Relaxed crystal structures

BiTa2O6F (Imma), relaxed in r2SCAN+rVV10:
{"group": "Imma", "cell": {"a": 7.292, "b": 7.492, "c": 10.391}, "sites": [["Bi", "4a", 0, 0, 0], ["Ta", "4b", 0, 0, 0.5], ["Ta", "4c", 0.25, 0.25, 0.25], ["O", "4e", 0, 0.25, 0.1766], ["O", "4e", 0, 0.25, 0.5534], ["O", "16j", 0.2028, 0.0634, 0.3792], ["F", "4e", 0, 0.25, 0.8831]]}

Ta2SbO6F (Imma), relaxed in r2SCAN+rVV10:
{"group": "Imma", "cell": {"a": 7.228, "b": 7.467, "c": 10.401}, "sites": [["Sb", "4a", 0, 0, 0], ["Ta", "4b", 0, 0, 0.5], ["Ta", "4c", 0.25, 0.25, 0.25], ["O", "4e", 0, 0.25, 0.1786], ["O", "4e", 0, 0.25, 0.5536], ["O", "16j", 0.2067, 0.062, 0.3802], ["F", "4e", 0, 0.25, 0.895]]}

BiNb2O6F (Imma), relaxed in r2SCAN+rVV10:
{"group": "Imma", "cell": {"a": 7.297, "b": 7.495, "c": 10.386}, "sites": [["Bi", "4a", 0, 0, 0], ["Nb", "4b", 0, 0, 0.5], ["Nb", "4c", 0.25, 0.25, 0.25], ["O", "4e", 0, 0.25, 0.1753], ["O", "4e", 0, 0.25, 0.5528], ["O", "16j", 0.2034, 0.0637, 0.3794], ["F", "4e", 0, 0.25, 0.8828]]}

NdTa2O6F (Imma), relaxed in r2SCAN+rVV10:
{"group": "Imma", "cell": {"a": 7.308, "b": 7.517, "c": 10.334}, "sites": [["Nd", "4a", 0, 0, 0], ["Ta", "4b", 0, 0, 0.5], ["Ta", "4c", 0.25, 0.25, 0.25], ["O", "4e", 0, 0.25, 0.1737], ["O", "4e", 0, 0.25, 0.5539], ["O", "16j", 0.2018, 0.0643, 0.3791], ["F", "4e", 0, 0.25, 0.8823]]}

Nb2SbO6F (Imma), relaxed in r2SCAN+rVV10:
{"group": "Imma", "cell": {"a": 7.215, "b": 7.471, "c": 10.401}, "sites": [["Sb", "4a", 0, 0, 0], ["Nb", "4b", 0, 0, 0.5], ["Nb", "4c", 0.25, 0.25, 0.25], ["O", "4e", 0, 0.25, 0.1778], ["O", "4e", 0, 0.25, 0.5528], ["O", "16j", 0.2081, 0.062, 0.3806], ["F", "4e", 0, 0.25, 0.895]]}

NdNb2O6F (Imma), relaxed in r2SCAN+rVV10:
{"group": "Imma", "cell": {"a": 7.314, "b": 7.523, "c": 10.327}, "sites": [["Nd", "4a", 0, 0, 0], ["Nb", "4b", 0, 0, 0.5], ["Nb", "4c", 0.25, 0.25, 0.25], ["O", "4e", 0, 0.25, 0.1724], ["O", "4e", 0, 0.25, 0.5533], ["O", "16j", 0.202, 0.0647, 0.3792], ["F", "4e", 0, 0.25, 0.8819]]}
